Mg2Zn2P2S (P4/mmm)

Mg2Zn2P2S was modelled from Mg4As2S (P4/mmm; itself a randomly generated crystal) by replacing As by P, then replacing 50% of the Mg by Zn in an ordered pattern.

How was it computed?
Structure relaxed by PBE in our DFT code. Relaxed separately: the machine-learned potential SevenNet-0, r2SCAN (our DFT code) and RPBE (VASP).

Computing times, on virtual CPUs of a shared Intel Xeon (Granite Rapids) server
Method | k-points | One run
PBE (our DFT code) | 7×7×7 | 32 s on 1 CPU
RPBE (VASP) | 7×7×7 | not given
r2SCAN (our DFT code) | 7×7×7 | 28 s on 1 CPU
SevenNet-0 | n/a | under 1 s on 1 CPU
One run is the wall time to compute the 7-atom cell from scratch, at fixed geometry with those k-points, plus any analysis of its bands, orbitals and charges, which differs between methods.

A machine-learned potential finds that this structure, once disturbed, distorts and gains at least 81 meV per atom. The density of states is a broadened average over interpolated bands, and can be 20% or more from the value at the Fermi level itself. PBE: This metal's shear constants change too much with the k-mesh or smearing to give. The formation energy's elemental references include orthorhombic P and the S8 molecule.

Where are the atoms?
Tetragonal, P4/mmm (No. 123), with a = 5.056 Å, c = 5.236 Å
Zn 1b (0, 0, 1/2), 1d (1/2, 1/2, 1/2)
Mg 2f (0, 1/2, 0)
S 1c (1/2, 1/2, 0)
P 2e (0, 1/2, 1/2)

What does the calculation predict?
Method | Formation energy (eV/atom) | Volume per atom (Å³) | Bulk modulus (GPa) | Density of states within 0.4 eV of E_F (states/eV per atom)
PBE | −0.326 | 19.12 | 66 | 0.27
SevenNet-0 | −0.337 | 19.55 | 60 | n/a
r2SCAN | −0.399 | 18.77 | n/a | 0.25
RPBE | −0.281 | 19.66 | n/a | 0.28

It has no band gap in PBE.

What is known of its stability?
At 0 K, PBE finds no imaginary vibration at the zone centre, though SevenNet-0 finds it unstable, with imaginary vibration at the zone centre (down to 52i cm⁻¹).